Relaxed crystal structures

CdCo7B16O32 (C2), relaxed in r2SCAN+U:
{"group": "C2", "cell": {"a": 8.874, "b": 11.343, "c": 9.437, "beta": 108.32}, "sites": [["Cd", "2a", 0, 0, 0], ["Co", "2a", 0, 0.4987, 0], ["Co", "2b", 0, 0.2494, 0.5], ["Co", "2b", 0, 0.7477, 0.5], ["Co", "4c", 0.2396, 0.6635, 0.999], ["Co", "4c", 0.2488, 0.9071, 0.498], ["B", "4c", 0.0623, 0.5224, 0.6855], ["B", "4c", 0.0644, 0.0256, 0.684], ["B", "4c", 0.0643, 0.7726, 0.1924], ["B", "4c", 0.0669, 0.2741, 0.1899], ["B", "4c", 0.1822, 0.3783, 0.8085], ["B", "4c", 0.1865, 0.6303, 0.3162], ["B", "4c", 0.1878, 0.8843, 0.8078], ["B", "4c", 0.1892, 0.1327, 0.3144], ["O", "4c", 0.1037, 0.2826, 0.8578], ["O", "4c", 0.1061, 0.7891, 0.8576], ["O", "4c", 0.1069, 0.0355, 0.3582], ["O", "4c", 0.1086, 0.5332, 0.3622], ["O", "4c", 0.11, 0.6526, 0.1478], ["O", "4c", 0.1115, 0.403, 0.6426], ["O", "4c", 0.113, 0.905, 0.6409], ["O", "4c", 0.1224, 0.1589, 0.149], ["O", "4c", 0.1345, 0.749, 0.3576], ["O", "4c", 0.1355, 0.4986, 0.8526], ["O", "4c", 0.1385, 0.2513, 0.358], ["O", "4c", 0.1404, 0.6191, 0.6376], ["O", "4c", 0.1425, 0.3718, 0.1428], ["O", "4c", 0.1426, 0.1217, 0.6352], ["O", "4c", 0.1445, 0.0045, 0.8477], ["O", "4c", 0.1494, 0.8642, 0.1464]]}

Co8AlB15O32 (P1), relaxed in r2SCAN+U:
{"group": "P1", "cell": {"a": 7.206, "b": 7.207, "c": 9.393, "alpha": 101.03, "beta": 101.54, "gamma": 103.2}, "sites": [["Co", "1a", 0.7034, 0.5466, 0], ["Co", "1a", 0.4726, 0.8072, 0.5077], ["Co", "1a", 0.3084, 0.4451, -0.0008], ["Co", "1a", 0.0603, 0.7154, 0.5105], ["Co", "1a", 0.2177, 0.0591, 0.0065], ["Co", "1a", 0.9663, 0.3047, 0.506], ["Co", "1a", 0.8117, 0.9607, 0.0047], ["Co", "1a", 0.5587, 0.2125, 0.5069], ["Al", "1a", 0.1469, 0.7389, 0.1872], ["B", "1a", 0.3975, 0.5007, 0.6913], ["B", "1a", 0.3778, 0.7647, 0.8184], ["B", "1a", 0.1321, 0.0262, 0.3259], ["B", "1a", 0.5224, 0.121, 0.8185], ["B", "1a", 0.27, 0.3773, 0.3192], ["B", "1a", 0.9913, 0.375, 0.1897], ["B", "1a", 0.2564, 0.1436, 0.6923], ["B", "1a", 0.6433, 0.2415, 0.1947], ["B", "1a", 0.8999, 1.0022, 0.6938], ["B", "1a", 0.8785, 0.2665, 0.8188], ["B", "1a", 0.6274, 0.5127, 0.3185], ["B", "1a", 0.0212, 0.6227, 0.8175], ["B", "1a", 0.7774, 0.8723, 0.3218], ["B", "1a", 0.5198, 0.8848, 0.1865], ["B", "1a", 0.7556, 0.6434, 0.6931], ["O", "1a", 0.9531, 0.5345, 0.1334], ["O", "1a", 0.7405, 0.8211, 0.6468], ["O", "1a", 0.5377, 0.9446, 0.8659], ["O", "1a", 0.7906, 0.6924, 0.3663], ["O", "1a", 0.2015, 0.7819, 0.8651], ["O", "1a", 0.4517, 0.5356, 0.3654], ["O", "1a", 0.353, 0.7191, 0.1312], ["O", "1a", 0.0758, 0.9851, 0.6478], ["O", "1a", 0.077, 0.9463, 0.1531], ["O", "1a", 0.3287, 0.6715, 0.6495], ["O", "1a", 0.4462, 0.593, 0.8582], ["O", "1a", 0.2056, 0.8612, 0.3782], ["O", "1a", 0.3524, 0.1921, 0.861], ["O", "1a", 0.0973, 0.4425, 0.3593], ["O", "1a", 0.1728, 0.3242, 0.1515], ["O", "1a", 0.4274, 0.0759, 0.6524], ["O", "1a", 0.4875, 0.061, 0.1455], ["O", "1a", 0.2385, 0.3195, 0.645], ["O", "1a", 0.0379, 0.4468, 0.8651], ["O", "1a", 0.2907, 0.205, 0.3709], ["O", "1a", 0.7024, 0.2797, 0.8665], ["O", "1a", 0.9557, 0.035, 0.3739], ["O", "1a", 0.8181, 0.2142, 0.151], ["O", "1a", 0.5745, 0.4849, 0.6449], ["O", "1a", 0.5742, 0.4112, 0.1517], ["O", "1a", 0.8287, 0.1711, 0.651], ["O", "1a", 0.9509, 0.0981, 0.8617], ["O", "1a", 0.6942, 0.3417, 0.3628], ["O", "1a", 0.8516, 0.6915, 0.8614], ["O", "1a", 0.6054, 0.9362, 0.3582], ["O", "1a", 0.694, 0.8253, 0.1518], ["O", "1a", 0.9248, 0.5741, 0.6506]]}

Co8InB15O32 (P1), relaxed in r2SCAN+U:
{"group": "P1", "cell": {"a": 7.271, "b": 7.242, "c": 9.419, "alpha": 100.5, "beta": 102.02, "gamma": 102.96}, "sites": [["Co", "1a", 0.7034, 0.5466, 0], ["Co", "1a", 0.4834, 0.8169, 0.5125], ["Co", "1a", 0.3195, 0.4354, -0.0017], ["Co", "1a", 0.0723, 0.7231, 0.5168], ["Co", "1a", 0.2323, 0.0637, 0.0125], ["Co", "1a", 0.9757, 0.3059, 0.5103], ["Co", "1a", 0.8281, 0.9683, 0.0116], ["Co", "1a", 0.566, 0.2216, 0.5156], ["In", "1a", 0.1639, 0.7222, 0.1745], ["B", "1a", 0.4102, 0.5067, 0.6954], ["B", "1a", 0.3895, 0.7668, 0.8236], ["B", "1a", 0.1479, 0.0361, 0.3342], ["B", "1a", 0.5343, 0.1214, 0.8239], ["B", "1a", 0.2778, 0.3875, 0.3256], ["B", "1a", 0.9885, 0.3728, 0.1986], ["B", "1a", 0.269, 0.1488, 0.6982], ["B", "1a", 0.6486, 0.2394, 0.2034], ["B", "1a", 0.914, 1.0088, 0.7009], ["B", "1a", 0.8889, 0.2697, 0.8254], ["B", "1a", 0.6341, 0.5136, 0.3238], ["B", "1a", 0.0318, 0.6263, 0.8222], ["B", "1a", 0.7962, 0.8731, 0.3291], ["B", "1a", 0.549, 0.884, 0.1881], ["B", "1a", 0.7689, 0.651, 0.6992], ["O", "1a", 0.9263, 0.5186, 0.1393], ["O", "1a", 0.756, 0.8294, 0.6539], ["O", "1a", 0.5482, 0.9454, 0.8719], ["O", "1a", 0.8013, 0.6901, 0.372], ["O", "1a", 0.2136, 0.7822, 0.8716], ["O", "1a", 0.4597, 0.5426, 0.3697], ["O", "1a", 0.4031, 0.7086, 0.1213], ["O", "1a", 0.0893, 0.9925, 0.6564], ["O", "1a", 0.0932, 0.9752, 0.1613], ["O", "1a", 0.3409, 0.6783, 0.6549], ["O", "1a", 0.4578, 0.594, 0.8602], ["O", "1a", 0.227, 0.8797, 0.393], ["O", "1a", 0.3655, 0.1937, 0.867], ["O", "1a", 0.1044, 0.4495, 0.3678], ["O", "1a", 0.1765, 0.3418, 0.1595], ["O", "1a", 0.4386, 0.0808, 0.6596], ["O", "1a", 0.4989, 0.0568, 0.1509], ["O", "1a", 0.2523, 0.3253, 0.6509], ["O", "1a", 0.0473, 0.4512, 0.8743], ["O", "1a", 0.3016, 0.2174, 0.3787], ["O", "1a", 0.7125, 0.2787, 0.8713], ["O", "1a", 0.9715, 0.0369, 0.3842], ["O", "1a", 0.8245, 0.2091, 0.1651], ["O", "1a", 0.5876, 0.494, 0.6504], ["O", "1a", 0.5762, 0.4054, 0.1589], ["O", "1a", 0.8418, 0.1775, 0.6581], ["O", "1a", 0.9647, 0.1039, 0.8688], ["O", "1a", 0.6992, 0.3419, 0.371], ["O", "1a", 0.8653, 0.6962, 0.8678], ["O", "1a", 0.6224, 0.9325, 0.3591], ["O", "1a", 0.7263, 0.8333, 0.1588], ["O", "1a", 0.9365, 0.5802, 0.6575]]}

PbCo7B16O32 (C2), relaxed in r2SCAN+U:
{"group": "C2", "cell": {"a": 8.877, "b": 11.55, "c": 9.529, "beta": 107.95}, "sites": [["Pb", "2a", 0, 0, 0], ["Co", "2a", 0, 0.4995, 0], ["Co", "2b", 0, 0.2528, 0.5], ["Co", "2b", 0, 0.751, 0.5], ["Co", "4c", 0.2348, 0.6821, 0.0018], ["Co", "4c", 0.2472, 0.9136, 0.4956], ["B", "4c", 0.0612, 0.5242, 0.6849], ["B", "4c", 0.0662, 0.0314, 0.681], ["B", "4c", 0.0669, 0.7739, 0.1985], ["B", "4c", 0.0739, 0.2782, 0.1948], ["B", "4c", 0.1745, 0.3789, 0.8018], ["B", "4c", 0.1859, 0.6326, 0.3187], ["B", "4c", 0.187, 0.8915, 0.8004], ["B", "4c", 0.1924, 0.1373, 0.3147], ["O", "4c", 0.0966, 0.2849, 0.8522], ["O", "4c", 0.1019, 0.7991, 0.8543], ["O", "4c", 0.1054, 0.0409, 0.3537], ["O", "4c", 0.1075, 0.6556, 0.1503], ["O", "4c", 0.1084, 0.4057, 0.6391], ["O", "4c", 0.1096, 0.536, 0.3629], ["O", "4c", 0.1102, 0.9094, 0.6356], ["O", "4c", 0.1324, 0.4968, 0.8486], ["O", "4c", 0.1323, 0.7492, 0.3595], ["O", "4c", 0.1337, 0.1689, 0.1532], ["O", "4c", 0.1386, 0.6195, 0.637], ["O", "4c", 0.143, 0.1256, 0.6304], ["O", "4c", 0.1428, 0.254, 0.3614], ["O", "4c", 0.1446, 0.3759, 0.1477], ["O", "4c", 0.1536, 0.0106, 0.8375], ["O", "4c", 0.1593, 0.859, 0.154]]}

SrCo7B16O32 (C2), relaxed in r2SCAN+U:
{"group": "C2", "cell": {"a": 8.881, "b": 11.51, "c": 9.499, "beta": 108.1}, "sites": [["Sr", "2a", 0, -0.0008, 0], ["Co", "2a", 0, 0.4996, 0], ["Co", "2b", 0, 0.2528, 0.5], ["Co", "2b", 0, 0.7513, 0.5], ["Co", "4c", 0.2339, 0.6801, 0.0021], ["Co", "4c", 0.2472, 0.913, 0.4959], ["B", "4c", 0.0617, 0.5241, 0.6854], ["B", "4c", 0.0668, 0.0315, 0.6824], ["B", "4c", 0.067, 0.7746, 0.198], ["B", "4c", 0.073, 0.2773, 0.1927], ["B", "4c", 0.1755, 0.3783, 0.8023], ["B", "4c", 0.1855, 0.6327, 0.3187], ["B", "4c", 0.1875, 0.8919, 0.8025], ["B", "4c", 0.1914, 0.1366, 0.3133], ["O", "4c", 0.0975, 0.2846, 0.8534], ["O", "4c", 0.1021, 0.7995, 0.8561], ["O", "4c", 0.1051, 0.0403, 0.3533], ["O", "4c", 0.1067, 0.6555, 0.1502], ["O", "4c", 0.1081, 0.4054, 0.6391], ["O", "4c", 0.1092, 0.5358, 0.363], ["O", "4c", 0.111, 0.9097, 0.6371], ["O", "4c", 0.1339, 0.4973, 0.8498], ["O", "4c", 0.1322, 0.7496, 0.36], ["O", "4c", 0.1298, 0.1663, 0.1497], ["O", "4c", 0.1394, 0.6198, 0.6382], ["O", "4c", 0.1433, 0.1258, 0.6309], ["O", "4c", 0.1425, 0.2535, 0.3595], ["O", "4c", 0.1443, 0.3754, 0.1459], ["O", "4c", 0.1527, 0.0114, 0.8403], ["O", "4c", 0.1589, 0.8596, 0.1541]]}

Co7GeB16O32 (C2), relaxed in r2SCAN+U:
{"group": "C2", "cell": {"a": 8.845, "b": 11.392, "c": 9.463, "beta": 108.66}, "sites": [["Co", "2a", 0, 0, 0], ["Co", "2a", 0, 0.4994, 0], ["Co", "2b", 0, 0.2496, 0.5], ["Co", "4c", 0.2439, 0.9064, 0.4997], ["Co", "4c", 0.2491, 0.6591, 0.9986], ["Ge", "2b", 0, 0.7341, 0.5], ["B", "4c", 0.0603, 0.5203, 0.6904], ["B", "4c", 0.0642, 0.7754, 0.1834], ["B", "4c", 0.065, 0.0275, 0.6925], ["B", "4c", 0.0647, 0.275, 0.186], ["B", "4c", 0.1851, 0.1314, 0.3095], ["B", "4c", 0.1861, 0.3809, 0.8143], ["B", "4c", 0.1878, 0.8856, 0.8155], ["B", "4c", 0.1894, 0.6338, 0.3073], ["O", "4c", 0.1071, 0.0362, 0.3571], ["O", "4c", 0.1069, 0.2847, 0.8603], ["O", "4c", 0.1073, 0.7873, 0.859], ["O", "4c", 0.1104, 0.5381, 0.3596], ["O", "4c", 0.1118, 0.4037, 0.646], ["O", "4c", 0.1122, 0.6545, 0.1402], ["O", "4c", 0.1151, 0.156, 0.1444], ["O", "4c", 0.1209, 0.9146, 0.6537], ["O", "4c", 0.1335, 0.4993, 0.8548], ["O", "4c", 0.1374, 0.0044, 0.8618], ["O", "4c", 0.1396, 0.1246, 0.6442], ["O", "4c", 0.1407, 0.2513, 0.3539], ["O", "4c", 0.1408, 0.3713, 0.1366], ["O", "4c", 0.1429, 0.6154, 0.6434], ["O", "4c", 0.1425, 0.8712, 0.1357], ["O", "4c", 0.1449, 0.7527, 0.3466]]}

CoB2O4 (C2/c), relaxed in r2SCANh:
{"group": "C2/c", "cell": {"a": 9.35, "b": 5.599, "c": 4.4, "beta": 108.59}, "sites": [["Co", "4e", 0, 0.1502, 0.25], ["B", "8f", 0.1864, 0.3929, 0.8748], ["O", "8f", 0.139, 0.4127, 0.532], ["O", "8f", 0.145, 0.1523, 0.9771]]}

CdCo7B16O32 (C2), relaxed in r2SCANh:
{"group": "C2", "cell": {"a": 8.826, "b": 11.302, "c": 9.418, "beta": 108.55}, "sites": [["Cd", "2a", 0, 0, 0], ["Co", "2a", 0, 0.501, 0], ["Co", "2b", 0, 0.2539, 0.5], ["Co", "2b", 0, 0.7522, 0.5], ["Co", "4c", 0.2414, 0.6591, 0.9987], ["Co", "4c", 0.2488, 0.9047, 0.4982], ["B", "4c", 0.062, 0.5241, 0.6855], ["B", "4c", 0.0645, 0.0272, 0.6842], ["B", "4c", 0.0639, 0.7739, 0.1917], ["B", "4c", 0.0661, 0.2755, 0.1891], ["B", "4c", 0.1826, 0.3795, 0.8091], ["B", "4c", 0.1868, 0.6313, 0.3162], ["B", "4c", 0.1883, 0.8851, 0.8089], ["B", "4c", 0.1891, 0.1335, 0.3143], ["O", "4c", 0.1052, 0.2838, 0.8586], ["O", "4c", 0.1072, 0.0365, 0.3579], ["O", "4c", 0.1071, 0.79, 0.8588], ["O", "4c", 0.1091, 0.5344, 0.362], ["O", "4c", 0.1108, 0.4042, 0.643], ["O", "4c", 0.1106, 0.6542, 0.1476], ["O", "4c", 0.1128, 0.9059, 0.6416], ["O", "4c", 0.1215, 0.16, 0.1485], ["O", "4c", 0.1348, 0.7505, 0.3575], ["O", "4c", 0.136, 0.5004, 0.8532], ["O", "4c", 0.1386, 0.2527, 0.3575], ["O", "4c", 0.14, 0.6206, 0.6378], ["O", "4c", 0.1413, 0.3733, 0.1421], ["O", "4c", 0.142, 0.1231, 0.635], ["O", "4c", 0.1455, 0.006, 0.8482], ["O", "4c", 0.1487, 0.8662, 0.1471]]}

ZnCo7B16O32 (C2), relaxed in r2SCAN+U:
{"group": "C2", "cell": {"a": 8.842, "b": 11.262, "c": 9.357, "beta": 108.29}, "sites": [["Zn", "2a", 0, 0, 0], ["Co", "2a", 0, 0.5115, 0], ["Co", "2b", 0, 0.259, 0.5], ["Co", "2b", 0, 0.7588, 0.5], ["Co", "4c", 0.2479, 0.1638, 0.9997], ["Co", "4c", 0.2497, 0.9163, 0.5002], ["B", "4c", 0.0621, 0.0338, 0.6869], ["B", "4c", 0.0624, 0.5338, 0.686], ["B", "4c", 0.0631, 0.7833, 0.1877], ["B", "4c", 0.0636, 0.2841, 0.1873], ["B", "4c", 0.1858, 0.3912, 0.8121], ["B", "4c", 0.1871, 0.8913, 0.8133], ["B", "4c", 0.1877, 0.1419, 0.3133], ["B", "4c", 0.1876, 0.6412, 0.3137], ["O", "4c", 0.1073, 0.2945, 0.8599], ["O", "4c", 0.1077, 0.7946, 0.8609], ["O", "4c", 0.1087, 0.0444, 0.3607], ["O", "4c", 0.1088, 0.5441, 0.3612], ["O", "4c", 0.1134, 0.4142, 0.644], ["O", "4c", 0.1134, 0.9144, 0.6453], ["O", "4c", 0.1144, 0.1647, 0.1457], ["O", "4c", 0.114, 0.6638, 0.1452], ["O", "4c", 0.1359, 0.0115, 0.8561], ["O", "4c", 0.1358, 0.5111, 0.8543], ["O", "4c", 0.1362, 0.7607, 0.3555], ["O", "4c", 0.1368, 0.2615, 0.3561], ["O", "4c", 0.1414, 0.1309, 0.6395], ["O", "4c", 0.1412, 0.6311, 0.6388], ["O", "4c", 0.1423, 0.3812, 0.1396], ["O", "4c", 0.1432, 0.8804, 0.1407]]}

MgCo7B16O32 (C2), relaxed in r2SCAN+U:
{"group": "C2", "cell": {"a": 8.863, "b": 11.225, "c": 9.343, "beta": 108.4}, "sites": [["Mg", "2a", 0, 0, 0], ["Co", "2a", 0, 0.5029, 0], ["Co", "2b", 0, 0.2529, 0.5], ["Co", "2b", 0, 0.7532, 0.5], ["Co", "4c", 0.2493, 0.6611, 0.0002], ["Co", "4c", 0.2498, 0.4101, 0.4997], ["B", "4c", 0.0624, 0.5278, 0.6867], ["B", "4c", 0.0626, 0.0276, 0.6873], ["B", "4c", 0.0627, 0.2771, 0.186], ["B", "4c", 0.0634, 0.7781, 0.187], ["B", "4c", 0.1871, 0.1352, 0.3128], ["B", "4c", 0.187, 0.3854, 0.8131], ["B", "4c", 0.1873, 0.8859, 0.8137], ["B", "4c", 0.1878, 0.6356, 0.3136], ["O", "4c", 0.1083, 0.2881, 0.8611], ["O", "4c", 0.1077, 0.7884, 0.861], ["O", "4c", 0.1085, 0.038, 0.3611], ["O", "4c", 0.1085, 0.5383, 0.361], ["O", "4c", 0.1125, 0.1568, 0.1435], ["O", "4c", 0.1136, 0.408, 0.6447], ["O", "4c", 0.1143, 0.6583, 0.1449], ["O", "4c", 0.1142, 0.908, 0.6451], ["O", "4c", 0.1349, 0.0052, 0.856], ["O", "4c", 0.1358, 0.2549, 0.3546], ["O", "4c", 0.1357, 0.5053, 0.8554], ["O", "4c", 0.1364, 0.7555, 0.3556], ["O", "4c", 0.1414, 0.1251, 0.6393], ["O", "4c", 0.1418, 0.3747, 0.1385], ["O", "4c", 0.1418, 0.6252, 0.6396], ["O", "4c", 0.1423, 0.8756, 0.1392]]}

CaCo7B16O32 (C2), relaxed in r2SCAN+U:
{"group": "C2", "cell": {"a": 8.876, "b": 11.375, "c": 9.445, "beta": 108.5}, "sites": [["Ca", "2a", 0, 0, 0], ["Co", "2a", 0, 0.4964, 0], ["Co", "2b", 0, 0.2515, 0.5], ["Co", "2b", 0, 0.7499, 0.5], ["Co", "4c", 0.2382, 0.6638, 0.9988], ["Co", "4c", 0.2488, 0.9098, 0.4977], ["B", "4c", 0.0633, 0.5247, 0.686], ["B", "4c", 0.0643, 0.7747, 0.1933], ["B", "4c", 0.0659, 0.0281, 0.6838], ["B", "4c", 0.0665, 0.2759, 0.1898], ["B", "4c", 0.1826, 0.3795, 0.8075], ["B", "4c", 0.1859, 0.6325, 0.3165], ["B", "4c", 0.1883, 0.1349, 0.3139], ["B", "4c", 0.1886, 0.8874, 0.8073], ["O", "4c", 0.1044, 0.2848, 0.8577], ["O", "4c", 0.106, 0.0379, 0.3575], ["O", "4c", 0.1064, 0.7928, 0.8582], ["O", "4c", 0.1078, 0.5354, 0.3615], ["O", "4c", 0.1097, 0.6553, 0.1481], ["O", "4c", 0.1109, 0.4054, 0.6424], ["O", "4c", 0.1134, 0.9072, 0.6402], ["O", "4c", 0.1207, 0.1612, 0.1478], ["O", "4c", 0.1338, 0.7506, 0.3585], ["O", "4c", 0.1382, 0.2531, 0.3577], ["O", "4c", 0.1382, 0.5007, 0.8537], ["O", "4c", 0.1414, 0.3738, 0.1427], ["O", "4c", 0.1412, 0.621, 0.6383], ["O", "4c", 0.143, 0.1239, 0.634], ["O", "4c", 0.1467, 0.0075, 0.8464], ["O", "4c", 0.15, 0.8654, 0.1489]]}

Co7SnB16O32 (C2), relaxed in r2SCAN+U:
{"group": "C2", "cell": {"a": 8.868, "b": 11.481, "c": 9.526, "beta": 108.13}, "sites": [["Co", "2a", 0, 0, 0], ["Co", "2a", 0, 0.4997, 0], ["Co", "2b", 0, 0.2442, 0.5], ["Co", "4c", 0.2405, 0.4206, 0.4989], ["Co", "4c", 0.2483, 0.6599, 0.9968], ["Sn", "2b", 0, 0.7445, 0.5], ["B", "4c", 0.0622, 0.273, 0.1852], ["B", "4c", 0.0643, 0.7772, 0.1809], ["B", "4c", 0.0654, 0.5205, 0.6956], ["B", "4c", 0.0709, 0.0265, 0.695], ["B", "4c", 0.1784, 0.1281, 0.3045], ["B", "4c", 0.1866, 0.3801, 0.8168], ["B", "4c", 0.1868, 0.6366, 0.3019], ["B", "4c", 0.1915, 0.8852, 0.8162], ["O", "4c", 0.1002, 0.0337, 0.354], ["O", "4c", 0.1046, 0.5426, 0.3561], ["O", "4c", 0.107, 0.788, 0.8571], ["O", "4c", 0.1088, 0.2836, 0.8615], ["O", "4c", 0.1101, 0.655, 0.1366], ["O", "4c", 0.1107, 0.1543, 0.1415], ["O", "4c", 0.1109, 0.4031, 0.6488], ["O", "4c", 0.1301, 0.9163, 0.6556], ["O", "4c", 0.1328, 0.4971, 0.8573], ["O", "4c", 0.1354, 0.2472, 0.3507], ["O", "4c", 0.1389, 0.3685, 0.1363], ["O", "4c", 0.141, 0.0031, 0.8627], ["O", "4c", 0.1423, 0.872, 0.1321], ["O", "4c", 0.1434, 0.124, 0.6472], ["O", "4c", 0.1481, 0.7552, 0.3391], ["O", "4c", 0.1534, 0.6102, 0.6507]]}

Co8GaB15O32 (P1), relaxed in r2SCAN+U:
{"group": "P1", "cell": {"a": 7.22, "b": 7.218, "c": 9.402, "alpha": 100.9, "beta": 101.62, "gamma": 103.18}, "sites": [["Co", "1a", 0.7034, 0.5466, 0], ["Co", "1a", 0.4744, 0.8117, 0.5094], ["Co", "1a", 0.3097, 0.4407, -0.0018], ["Co", "1a", 0.0637, 0.7178, 0.5126], ["Co", "1a", 0.2222, 0.0597, 0.0084], ["Co", "1a", 0.9696, 0.3053, 0.5074], ["Co", "1a", 0.8167, 0.962, 0.0063], ["Co", "1a", 0.5613, 0.2149, 0.5093], ["Ga", "1a", 0.1529, 0.7333, 0.1847], ["B", "1a", 0.4018, 0.5024, 0.6927], ["B", "1a", 0.3816, 0.7651, 0.8201], ["B", "1a", 0.1374, 0.0298, 0.3284], ["B", "1a", 0.5259, 0.1207, 0.8203], ["B", "1a", 0.2736, 0.3806, 0.3209], ["B", "1a", 0.9922, 0.3735, 0.1921], ["B", "1a", 0.2603, 0.145, 0.6942], ["B", "1a", 0.6458, 0.2411, 0.1972], ["B", "1a", 0.9041, 1.0036, 0.6959], ["B", "1a", 0.8814, 0.2671, 0.8206], ["B", "1a", 0.6302, 0.513, 0.3198], ["B", "1a", 0.0247, 0.6236, 0.8192], ["B", "1a", 0.7831, 0.8722, 0.3236], ["B", "1a", 0.5284, 0.8849, 0.1873], ["B", "1a", 0.7598, 0.6453, 0.6949], ["O", "1a", 0.9461, 0.5283, 0.1333], ["O", "1a", 0.7457, 0.823, 0.649], ["O", "1a", 0.5411, 0.9448, 0.868], ["O", "1a", 0.7949, 0.6917, 0.3674], ["O", "1a", 0.2053, 0.7819, 0.8669], ["O", "1a", 0.4551, 0.5375, 0.3663], ["O", "1a", 0.3673, 0.7149, 0.1277], ["O", "1a", 0.0799, 0.9871, 0.6502], ["O", "1a", 0.0825, 0.9548, 0.1557], ["O", "1a", 0.3333, 0.6736, 0.6514], ["O", "1a", 0.4498, 0.5932, 0.859], ["O", "1a", 0.2138, 0.8684, 0.3838], ["O", "1a", 0.3563, 0.1924, 0.8629], ["O", "1a", 0.1004, 0.445, 0.3614], ["O", "1a", 0.1748, 0.3276, 0.1537], ["O", "1a", 0.4305, 0.0764, 0.6547], ["O", "1a", 0.4912, 0.06, 0.1474], ["O", "1a", 0.2428, 0.3211, 0.6469], ["O", "1a", 0.0408, 0.4475, 0.8672], ["O", "1a", 0.2945, 0.2091, 0.3734], ["O", "1a", 0.7052, 0.2793, 0.8678], ["O", "1a", 0.9605, 0.0356, 0.3766], ["O", "1a", 0.8207, 0.2126, 0.1547], ["O", "1a", 0.5787, 0.4871, 0.6466], ["O", "1a", 0.5762, 0.4097, 0.1536], ["O", "1a", 0.832, 0.1721, 0.6527], ["O", "1a", 0.9549, 0.0997, 0.8636], ["O", "1a", 0.6965, 0.3417, 0.3651], ["O", "1a", 0.8558, 0.6925, 0.8633], ["O", "1a", 0.61, 0.9342, 0.3581], ["O", "1a", 0.7029, 0.8272, 0.1534], ["O", "1a", 0.9287, 0.5756, 0.6526]]}
